Relaxed structures: Fm-3m ScN(100) on F-43m SiC(100)

2 cells of ScN(100) on 2 of SiC(100), with [010] along [001]; the film is strained by −3.4% and −3.4% in the plane and +1.8% along its normal. The learned potential PET-MAD placed the film on the substrate, for up to three pairs of terminations. DFT then relaxed up to 6 Å on each side of the interface, with the rest of the substrate held and the rest of the film rigid, and the same atoms of each slab alone.

The interface (18 C, 20 N, 20 Sc and 18 Si atoms), relaxed in r2SCAN+rVV10:
76
Lattice="3.0762 3.0762 0 -3.0762 3.0762 0 0 0 56" pbc="T T F"
Si 1.528 1.548 7.07
C 1.538 2.413 8.713
C -1.538 3.746 8.709
Si 0 0.004 9.65
Si -0.002 3.078 9.65
C -0.082 1.541 10.755
C 0.082 4.617 10.754
Si 1.538 1.54 11.816
Si -1.538 1.54 11.887
C -1.538 3.093 12.936
C 1.538 3.063 12.937
Si 0 0 14.022
Si 0 3.076 14.022
C 0 1.538 15.11
C 0 4.614 15.11
Si -1.538 1.538 16.197
Si 1.538 1.538 16.197
C -1.538 3.076 17.285
C 1.538 3.076 17.285
Si 0 0 18.372
Si 0 3.076 18.372
C 0 1.538 19.46
C 0 4.614 19.46
Si -1.538 1.538 20.548
Si 1.538 1.538 20.548
C -1.536 3.076 21.634
C 1.536 3.076 21.634
Si 0 0.009 22.718
Si 0 3.066 22.724
C 0 1.53 23.83
C 0 4.623 23.783
Si -1.488 4.6 24.911
Si 1.487 4.601 24.911
C -1.549 3.086 26.003
C 1.549 3.086 26.003
Si 0 2.603 26.657
N 0 2.108 28.337
Sc -1.587 3.632 28.506
Sc 1.587 3.632 28.506
N 0 5.109 28.671
N -1.548 3.611 30.793
N 1.548 3.611 30.793
Sc 0 5.147 30.79
Sc 0 2.085 30.869
N 0 2.075 33.059
Sc -1.539 3.612 33.103
Sc 1.539 3.612 33.103
N 0 5.147 33.127
Sc 0 2.073 35.38
N -1.538 3.611 35.38
N 1.538 3.611 35.38
Sc 0 5.149 35.38
N 0 2.073 37.672
Sc -1.538 3.611 37.672
Sc 1.538 3.611 37.672
N 0 5.149 37.672
Sc 0 2.073 39.964
N -1.538 3.611 39.964
N 1.538 3.611 39.964
Sc 0 5.149 39.964
N 0 2.073 42.255
Sc -1.538 3.611 42.255
Sc 1.538 3.611 42.255
N 0 5.149 42.255
Sc 0 2.073 44.547
N -1.538 3.611 44.547
N 1.538 3.611 44.547
Sc 0 5.149 44.547
N 0 2.072 46.81
Sc -1.536 3.61 46.794
Sc 1.54 3.61 46.794
N 0 5.148 46.81
Sc 0 2.071 49.014
N -1.538 3.61 49.036
N 1.538 3.61 49.036
Sc 0 5.147 49.014

The strained slab of Fm-3m ScN(100) alone (20 N and 20 Sc atoms), relaxed in r2SCAN+rVV10:
40
Lattice="3.0762 3.0762 0 -3.0762 3.0762 0 0 0 33.6" pbc="T T F"
N -0.001 2.069 6.548
Sc -1.539 3.607 6.549
Sc 1.537 3.607 6.549
N -0.001 5.145 6.548
Sc -0.001 2.069 8.782
N -1.539 3.607 8.775
N 1.537 3.607 8.776
Sc -0.001 5.145 8.783
N -0.001 2.069 11.064
Sc -1.539 3.607 11.065
Sc 1.537 3.607 11.064
N -0.001 5.145 11.064
Sc -0.001 2.069 13.342
N -1.539 3.607 13.342
N 1.537 3.607 13.342
Sc -0.001 5.145 13.342
N -0.001 2.069 15.634
Sc -1.539 3.607 15.634
Sc 1.537 3.607 15.634
N -0.001 5.145 15.634
Sc -0.001 2.069 17.925
N -1.539 3.607 17.925
N 1.537 3.607 17.925
Sc -0.001 5.145 17.925
N -0.001 2.069 20.217
Sc -1.539 3.607 20.217
Sc 1.537 3.607 20.217
N -0.001 5.145 20.217
Sc -0.001 2.069 22.509
N -1.539 3.607 22.509
N 1.537 3.607 22.509
Sc -0.001 5.145 22.509
N -0.001 2.068 24.772
Sc -1.537 3.607 24.756
Sc 1.539 3.607 24.756
N -0.001 5.145 24.772
Sc -0.001 2.067 26.976
N -1.539 3.606 26.998
N 1.538 3.606 26.998
Sc -0.001 5.143 26.976

The interface (18 C, 20 N, 20 Sc and 18 Si atoms), relaxed in r2SCAN+rVV10:
76
Lattice="3.0762 3.0762 0 -3.0762 3.0762 0 0 0 56" pbc="T T F"
C -1.54 3.111 7.217
Si -2.813 3.08 8.376
Si -0.267 3.081 8.374
C -0.004 1.541 9.425
C 0.003 4.617 9.425
Si 1.538 1.551 10.523
Si 1.539 4.606 10.525
C -1.54 3.078 11.598
C 1.538 3.078 11.603
Si 0 0 12.695
Si -0.002 3.076 12.694
C 0 1.538 13.773
C 0 4.614 13.773
Si -1.538 1.538 14.861
Si 1.538 1.538 14.861
C -1.538 3.076 15.949
C 1.538 3.076 15.949
Si 0 0 17.036
Si 0 3.076 17.036
C 0 1.538 18.124
C 0 4.614 18.124
Si -1.538 1.538 19.211
Si 1.538 1.538 19.211
C -1.538 3.076 20.299
C 1.538 3.076 20.299
Si 0 3.078 21.386
Si 0 6.15 21.386
C -0.001 1.538 22.468
C -0.001 4.614 22.474
Si -1.53 1.538 23.559
Si 1.528 1.538 23.559
C -1.54 3.076 24.642
C 1.536 3.076 24.642
Si -0.002 3.19 25.731
Si -0.002 6.037 25.73
C -0.005 1.535 26.986
N -0.008 1.533 28.45
Sc -1.546 3.07 28.403
Sc 1.53 3.07 28.403
N -0.009 4.608 28.525
Sc -0.009 1.532 30.683
N -1.547 3.07 30.671
N 1.529 3.07 30.671
Sc -0.009 4.608 30.688
N -0.009 1.532 32.95
Sc -1.548 3.07 32.961
Sc 1.529 3.07 32.961
N -0.01 4.608 32.975
Sc -0.009 1.532 35.241
N -1.548 3.07 35.241
N 1.528 3.07 35.241
Sc -0.01 4.608 35.241
N -0.009 1.532 37.533
Sc -1.548 3.07 37.533
Sc 1.528 3.07 37.533
N -0.01 4.608 37.533
Sc -0.009 1.532 39.825
N -1.548 3.07 39.825
N 1.528 3.07 39.825
Sc -0.01 4.608 39.825
N -0.009 1.532 42.117
Sc -1.548 3.07 42.117
Sc 1.528 3.07 42.117
N -0.01 4.608 42.117
Sc -0.009 1.532 44.408
N -1.548 3.07 44.408
N 1.528 3.07 44.408
Sc -0.01 4.608 44.408
N -0.01 1.531 46.671
Sc -1.546 3.07 46.655
Sc 1.53 3.07 46.655
N -0.01 4.608 46.671
Sc -0.009 1.53 48.875
N -1.547 3.069 48.898
N 1.529 3.069 48.898
Sc -0.009 4.606 48.875
